Relaxed surfaces of MnGaFe (P63/mmc)

Miller indices refer to the conventional cell with roughly a = 4.2 Å, c = 5.3 Å. A slab's termination, or an adsorbate's site, needn't be the most stable one. Unless it was free, the lattice is the bulk crystal's, which may come from another functional.

A (0001) slab (6 Fe, 6 Ga and 6 Mn atoms, net moment 35.9 μB), relaxed in r2SCAN with the first 6 atoms held:
18
Lattice="4.2182 0 0 -2.1091 3.6531 0 0 0 28.5475" pbc="T T F"
Ga 2.109 1.218 12.328
Fe 0 2.435 12.328
Mn 0 0 13.625
Fe 2.109 1.218 14.922
Ga 0 2.435 14.922
Mn 0 0 16.219
Ga 2.109 1.218 7.201
Fe 0 2.435 7.297
Mn 0 0 8.353
Fe 2.109 1.218 9.747
Ga 0 2.435 9.81
Mn 0 0 11.009
Ga 2.109 1.218 17.489
Fe 0 2.435 17.502
Mn 0 0 18.803
Fe 2.109 1.218 19.961
Ga 0 2.435 20.185
Mn 0 0 21.38

A (0001) slab (12 Fe, 12 Ga and 12 Mn atoms, net moment 72.2 μB), relaxed in r2SCAN with the first 14 atoms held:
36
Lattice="4.2182 0 0 0 7.3061 0 0 0 29.8445" pbc="T T F"
Mn 0 0 12.328
Mn 2.109 3.653 12.328
Fe 2.109 1.218 13.625
Ga 0 2.435 13.625
Fe 0 4.871 13.625
Ga 2.109 6.088 13.625
Mn 0 0 14.922
Mn 2.109 3.653 14.922
Ga 2.109 1.218 16.219
Fe 0 2.435 16.219
Ga 0 4.871 16.219
Fe 2.109 6.088 16.219
Mn 0 0 17.516
Mn 2.109 3.653 17.516
Mn 0 0.128 7.22
Ga 2.109 6.125 8.328
Ga 0 2.439 8.436
Fe 2.109 1.217 8.648
Fe 0 4.881 8.57
Mn 2.109 3.69 9.668
Mn 0 7.278 9.76
Fe 0 2.439 11.031
Fe 2.109 6.089 11.005
Ga 2.109 1.221 11.098
Ga 0 4.867 11.084
Ga 0 2.432 18.747
Fe 2.109 1.214 18.814
Fe 0 4.87 18.84
Ga 2.109 6.092 18.761
Mn 2.109 3.681 20.085
Mn 0 7.269 20.176
Fe 0 2.436 21.196
Fe 2.109 6.079 21.275
Ga 2.109 1.214 21.409
Ga 0 4.834 21.517
Mn 2.109 3.525 22.624

A (11-20) slab (10 Fe, 10 Ga and 10 Mn atoms, net moment 61 μB), relaxed in r2SCAN with the first 6 atoms held:
30
Lattice="5.1882 0 0 0 7.3061 0 0 0 22.7164" pbc="T T F"
Mn 0 0 11.358
Mn 2.594 0 11.358
Fe 1.297 2.435 11.358
Ga 3.891 2.435 11.358
Ga 1.297 4.871 11.358
Fe 3.891 4.871 11.358
Ga 3.891 2.345 7.005
Ga 1.297 4.961 7.005
Mn 0 0 7.238
Mn 2.594 0 7.238
Fe 1.297 2.5 7.179
Fe 3.891 4.806 7.179
Mn 0 3.653 9.206
Mn 2.594 3.653 9.206
Ga 1.297 1.23 9.271
Fe 3.891 1.219 9.258
Fe 1.297 6.087 9.258
Ga 3.891 6.076 9.271
Ga 1.297 1.23 13.445
Ga 3.891 6.076 13.445
Fe 3.891 1.219 13.458
Mn 0 3.653 13.511
Mn 2.594 3.653 13.511
Fe 1.297 6.087 13.458
Mn 0 0 15.478
Mn 2.594 0 15.478
Fe 1.297 2.5 15.537
Fe 3.891 4.806 15.537
Ga 3.891 2.345 15.711
Ga 1.297 4.961 15.711

A (10-12) slab (10 Fe, 10 Ga and 10 Mn atoms, net moment 62.4 μB), relaxed in r2SCAN with the first 10 atoms held:
30
Lattice="4.2182 0 0 0 8.9608 0 0 0 23.4453" pbc="T T F"
Ga 0 0.267 9.96
Fe 2.109 4.748 9.96
Ga 2.109 2.762 11.37
Fe 0 7.242 11.37
Mn 2.109 0.025 11.723
Mn 0 4.506 11.723
Fe 0 1.769 12.075
Ga 2.109 6.25 12.075
Fe 2.109 4.264 13.485
Ga 0 8.744 13.485
Fe 0 4.388 7.185
Ga 2.109 8.692 7.174
Mn 0 1.392 7.455
Mn 2.109 5.949 7.498
Ga 2.109 3.22 7.727
Fe 0 7.746 7.903
Fe 2.109 1.294 9.247
Ga 0 5.782 9.304
Mn 0 3.025 9.534
Mn 2.109 7.474 9.634
Mn 2.109 1.537 13.812
Mn 0 5.987 13.911
Ga 0 3.23 14.141
Fe 2.109 7.717 14.198
Fe 0 1.265 15.542
Ga 2.109 5.792 15.718
Mn 2.109 3.063 15.947
Mn 0 7.62 15.991
Ga 2.109 0.32 16.271
Fe 0 4.623 16.26

A (10-11) slab (16 Fe, 16 Ga and 16 Mn atoms, net moment 97.9 μB), relaxed in r2SCAN with the first 18 atoms held:
48
Lattice="4.2182 0 0 0 12.6905 0 0 0 26.2277" pbc="T T F"
Ga 0 1.78 11.371
Ga 2.109 8.125 11.371
Mn 2.109 0.018 11.62
Mn 0 6.363 11.62
Ga 2.109 4.602 11.869
Ga 0 10.947 11.869
Fe 0 3.901 12.865
Fe 2.109 10.246 12.865
Mn 2.109 2.139 13.114
Mn 0 8.484 13.114
Fe 0 0.377 13.363
Fe 2.109 6.723 13.363
Ga 0 6.022 14.358
Ga 2.109 12.367 14.358
Mn 2.109 4.26 14.607
Mn 0 10.605 14.607
Ga 0 2.498 14.856
Ga 2.109 8.844 14.856
Mn 0 12.007 6.938
Ga 2.109 2.761 7.538
Ga 0 9.308 7.572
Fe 0 4.057 7.904
Fe 2.109 10.51 7.999
Mn 2.109 7.95 8.716
Mn 0 1.653 8.766
Ga 2.109 0.145 8.867
Ga 0 6.385 8.901
Fe 2.109 4.921 9.106
Fe 0 11.426 9.337
Fe 2.109 2.567 10.093
Fe 0 8.908 10.064
Mn 0 4.05 10.362
Mn 2.109 10.363 10.375
Mn 0 0.26 15.853
Mn 2.109 6.573 15.866
Fe 0 8.056 16.135
Fe 2.109 1.715 16.163
Fe 2.109 11.888 16.891
Fe 0 5.702 17.122
Ga 2.109 4.238 17.327
Ga 0 10.478 17.36
Mn 0 2.673 17.511
Mn 2.109 8.97 17.462
Fe 0 0.113 18.229
Fe 2.109 6.566 18.323
Ga 2.109 1.315 18.656
Ga 0 7.862 18.689
Mn 2.109 11.306 19.29

A (10-13) slab (14 Fe, 14 Ga and 14 Mn atoms, net moment 86 μB), relaxed in r2SCAN with the first 15 atoms held:
42
Lattice="4.2182 0 0 2.1091 12.1252 0 0 0 25.0913" pbc="T T F"
Ga 4.218 8.287 10.917
Mn 4.218 11.043 11.048
Ga 2.109 1.674 11.178
Fe 4.218 0.574 11.699
Mn 4.218 3.33 11.829
Fe 4.218 6.086 11.96
Ga 2.109 4.985 12.481
Mn 2.109 7.742 12.611
Ga 2.109 10.498 12.741
Fe 4.218 9.397 13.262
Mn 2.109 0.028 13.392
Fe 2.109 2.784 13.523
Ga 4.218 1.684 14.044
Mn 4.218 4.44 14.174
Ga 4.218 7.196 14.304
Mn 4.219 0.994 7.235
Fe 4.217 3.979 7.368
Ga 2.108 2.711 7.682
Mn 2.108 5.469 7.928
Ga 2.109 8.289 8.124
Fe 4.218 7.209 8.612
Mn 4.218 9.935 8.615
Fe 2.11 0.633 8.952
Ga 2.109 11.539 9.296
Mn 4.218 2.239 9.48
Ga 4.218 5.015 9.667
Fe 2.109 3.874 10.126
Mn 2.109 6.619 10.289
Fe 2.109 9.386 10.445
Fe 2.109 6.085 14.808
Mn 2.109 8.863 14.936
Fe 2.109 11.597 15.064
Ga 4.218 10.463 15.523
Mn 2.109 1.156 15.835
Ga 2.109 3.922 15.946
Fe 4.218 2.73 16.307
Mn 4.219 5.661 16.54
Fe 4.219 8.293 16.593
Ga 2.11 7.227 17.128
Mn 2.109 9.979 17.309
Ga 4.219 0.54 17.425
Fe 4.218 11.467 17.813

A (11-24) slab (20 Fe, 20 Ga and 20 Mn atoms, net moment 122.5 μB), relaxed in r2SCAN with the first 24 atoms held:
60
Lattice="7.3061 0 0 0 9.904 0 0 0 24.2235" pbc="T T F"
Mn 3.653 0.921 10.455
Ga 2.435 3.397 10.455
Fe 4.871 3.397 10.455
Mn 3.653 5.873 10.455
Fe 2.435 8.349 10.455
Ga 4.871 8.349 10.455
Fe 1.218 1.601 11.559
Ga 6.088 1.601 11.559
Mn 0 4.077 11.559
Ga 1.218 6.553 11.559
Fe 6.088 6.553 11.559
Mn 0 9.029 11.559
Mn 3.653 2.28 12.664
Fe 2.435 4.756 12.664
Ga 4.871 4.756 12.664
Mn 3.653 7.232 12.664
Ga 2.435 9.708 12.664
Fe 4.871 9.708 12.664
Mn 0 0.484 13.769
Ga 1.218 2.96 13.769
Fe 6.088 2.96 13.769
Mn 0 5.436 13.769
Fe 1.218 7.912 13.769
Ga 6.088 7.912 13.769
Mn 0.015 1.288 7.18
Ga 1.175 3.808 7.18
Fe 6.047 3.967 7.232
Mn 7.291 6.24 7.18
Ga 6.131 8.76 7.18
Fe 1.26 8.919 7.232
Ga 4.834 2.014 8.166
Mn 3.617 4.485 8.198
Ga 2.472 6.966 8.166
Mn 3.689 9.437 8.198
Fe 2.404 2.079 8.325
Fe 4.902 7.031 8.325
Ga 1.235 0.28 9.405
Fe 6.082 0.256 9.372
Mn 7.261 2.72 9.353
Fe 1.225 5.208 9.372
Ga 6.071 5.232 9.405
Mn 0.045 7.672 9.353
Ga 4.888 1.125 14.819
Ga 2.418 6.077 14.819
Fe 2.429 1.149 14.852
Mn 3.698 3.637 14.871
Fe 4.878 6.101 14.852
Mn 3.608 8.589 14.871
Fe 1.249 4.278 15.898
Fe 6.057 9.23 15.898
Mn 0.036 1.872 16.026
Mn 7.27 6.824 16.026
Ga 6.125 4.343 16.057
Ga 1.181 9.295 16.057
Mn 3.668 0.116 17.043
Fe 4.913 2.39 16.992
Ga 2.478 2.549 17.043
Mn 3.638 5.068 17.043
Fe 2.394 7.342 16.992
Ga 4.828 7.501 17.043

A (11-23) slab (32 Fe, 32 Ga and 32 Mn atoms, net moment 199.4 μB), relaxed in r2SCAN with the first 40 atoms held:
96
Lattice="8.9608 0 0 3.0039 13.3428 0 0 0 24.9784" pbc="T T F"
Ga 1.769 2.123 10.483
Fe 8.744 6.571 10.483
Ga 7.752 8.795 10.483
Fe 5.766 13.242 10.483
Mn 0.025 0.011 10.818
Mn 6.008 6.683 10.818
Fe 6.25 0.123 11.152
Ga 4.264 4.571 11.152
Fe 3.271 6.795 11.152
Ga 10.246 11.242 11.152
Mn 1.527 4.682 11.486
Mn 7.51 11.354 11.486
Fe 8.744 2.57 11.821
Ga 7.752 4.794 11.821
Fe 5.766 9.242 11.821
Ga 4.773 11.466 11.821
Mn 6.008 2.682 12.155
Mn 3.029 9.354 12.155
Ga 4.264 0.57 12.489
Fe 3.271 2.794 12.489
Ga 10.246 7.242 12.489
Fe 9.253 9.465 12.489
Mn 1.527 0.682 12.824
Mn 7.51 7.353 12.824
Ga 7.752 0.794 13.158
Fe 5.766 5.241 13.158
Ga 4.773 7.465 13.158
Fe 2.787 11.913 13.158
Mn 3.029 5.353 13.492
Mn 9.012 12.024 13.492
Ga 1.285 3.241 13.827
Fe 9.253 5.465 13.827
Ga 7.268 9.912 13.827
Fe 6.275 12.136 13.827
Mn 7.51 3.353 14.161
Mn 4.531 10.024 14.161
Fe 5.766 1.241 14.495
Ga 4.773 3.464 14.495
Fe 2.787 7.912 14.495
Ga 10.755 10.136 14.495
Ga 1.279 3.328 7.389
Fe 7.305 10.131 7.447
Mn 7.396 3.252 7.515
Mn 4.433 9.924 7.507
Fe 5.851 1.214 7.827
Ga 4.72 3.388 7.82
Ga 10.658 10.074 7.795
Fe 2.864 7.918 7.861
Mn 2.919 1.312 8.122
Mn 8.89 8.016 8.108
Ga 7.233 5.953 8.407
Ga 4.266 12.581 8.404
Fe 9.248 1.479 8.538
Fe 6.304 8.258 8.48
Mn 4.491 5.989 8.746
Mn 10.497 12.652 8.743
Ga 7.686 12.717 9.018
Ga 1.72 6.081 9.053
Fe 2.835 3.919 9.191
Fe 8.811 10.575 9.228
Mn 8.926 4.052 9.526
Mn 5.945 10.733 9.498
Fe 6.265 4.171 9.778
Fe 3.266 10.811 9.783
Ga 7.261 1.896 9.851
Ga 4.297 8.561 9.856
Mn 4.502 1.952 10.133
Mn 10.486 8.625 10.141
Mn 3.074 1.319 14.844
Mn 9.058 7.982 14.839
Ga 7.257 5.892 15.125
Ga 4.278 12.557 15.126
Fe 9.226 1.474 15.18
Fe 6.247 8.159 15.209
Mn 4.543 6.1 15.452
Mn 10.518 12.772 15.479
Fe 8.72 10.536 15.745
Fe 2.725 3.868 15.79
Ga 1.861 6.138 15.918
Ga 7.88 12.807 15.969
Mn 9.026 4.001 16.234
Mn 6.068 10.687 16.232
Fe 6.238 4.141 16.443
Fe 3.167 10.853 16.495
Ga 7.258 1.918 16.576
Ga 4.265 8.626 16.567
Mn 4.61 2.07 16.857
Mn 10.581 8.763 16.864
Fe 8.698 6.509 17.134
Fe 5.721 13.17 17.136
Ga 1.849 2.111 17.153
Ga 7.874 8.825 17.183
Mn 0.161 0.002 17.475
Mn 6.164 6.72 17.459
Fe 10.061 11.351 17.527
Ga 4.201 4.642 17.59

A (21-30) slab (16 Fe, 16 Ga and 16 Mn atoms, net moment 97.7 μB), relaxed in r2SCAN with the first 20 atoms held:
48
Lattice="5.1882 0 0 0 11.1603 0 0 0 24.8656" pbc="T T F"
Ga 1.297 5.58 10.362
Fe 3.891 5.58 10.362
Fe 1.297 3.189 10.822
Ga 3.891 3.189 10.822
Mn 0 0.797 11.282
Mn 2.594 0.797 11.282
Ga 1.297 9.566 11.742
Fe 3.891 9.566 11.742
Fe 1.297 7.174 12.203
Ga 3.891 7.174 12.203
Mn 0 4.783 12.663
Mn 2.594 4.783 12.663
Ga 1.297 2.391 13.123
Fe 3.891 2.391 13.123
Fe 1.297 0 13.583
Ga 3.891 0 13.583
Mn 0 8.769 14.044
Mn 2.594 8.769 14.044
Ga 1.297 6.377 14.504
Fe 3.891 6.377 14.504
Mn 2.624 11.071 7.306
Mn 5.158 11.071 7.306
Ga 1.297 8.799 7.493
Fe 3.891 8.721 7.663
Ga 3.891 6.262 7.924
Fe 1.297 6.429 8.073
Mn 2.597 4.023 8.589
Mn 5.186 4.023 8.589
Ga 1.297 1.699 8.76
Fe 3.891 1.606 8.952
Fe 1.297 10.412 9.465
Ga 3.891 10.369 9.509
Mn 0.001 7.96 9.86
Mn 2.593 7.96 9.86
Ga 3.891 3.979 14.934
Fe 1.297 3.978 14.969
Mn 0.005 1.617 15.426
Mn 2.589 1.617 15.426
Ga 1.297 10.389 15.913
Fe 3.891 10.292 15.975
Fe 1.297 7.993 16.303
Ga 3.891 7.907 16.497
Mn 2.596 5.598 16.703
Mn 5.187 5.598 16.703
Fe 3.891 3.228 17.243
Fe 1.297 1.028 17.541
Ga 1.297 3.442 17.462
Ga 3.891 0.87 17.687
